Relaxed crystal structures

ScHfSn (P63/mmc), relaxed in PBEsol:
{"group": "P6_3/mmc", "cell": {"a": 4.96, "c": 5.914}, "sites": [["Hf", "2a", 0, 0, 0], ["Sn", "2c", "1/3", "2/3", 0.25], ["Sc", "2d", "1/3", "2/3", 0.75]]}

ScHf3Zr2 (P6mm), relaxed in r2SCAN:
{"group": "P6mm", "cell": {"a": 4.975, "c": 6.272}, "sites": [["Sc", "1a", 0, 0, 0], ["Hf", "1a", 0, 0, 0.508], ["Zr", "2b", "1/3", "2/3", 0.2573], ["Hf", "2b", "1/3", "2/3", 0.7511]]}

ScHfRh2 (I4/mmm), relaxed in r2SCAN:
{"group": "I4/mmm", "cell": {"a": 4.511, "c": 6.644}, "sites": [["Sc", "2a", 0, 0, 0], ["Hf", "2b", 0, 0, 0.5], ["Rh", "4d", 0, 0.5, 0.25]]}
